Relaxed crystal structures

KAsF6 (Fm-3m), relaxed in r2SCAN:
{"group": "Fm-3m", "cell": {"a": 8.744}, "sites": [["K", "4a", 0, 0, 0], ["As", "4b", 0.5, 0.5, 0.5], ["F", "24e", 0.3012, 0, 0]]}

LaScF6 (Fm-3m), relaxed in r2SCAN:
{"group": "Fm-3m", "cell": {"a": 8.71}, "sites": [["La", "4a", 0, 0, 0], ["Sc", "4b", 0.5, 0.5, 0.5], ["F", "24e", 0.2682, 0, 0]]}
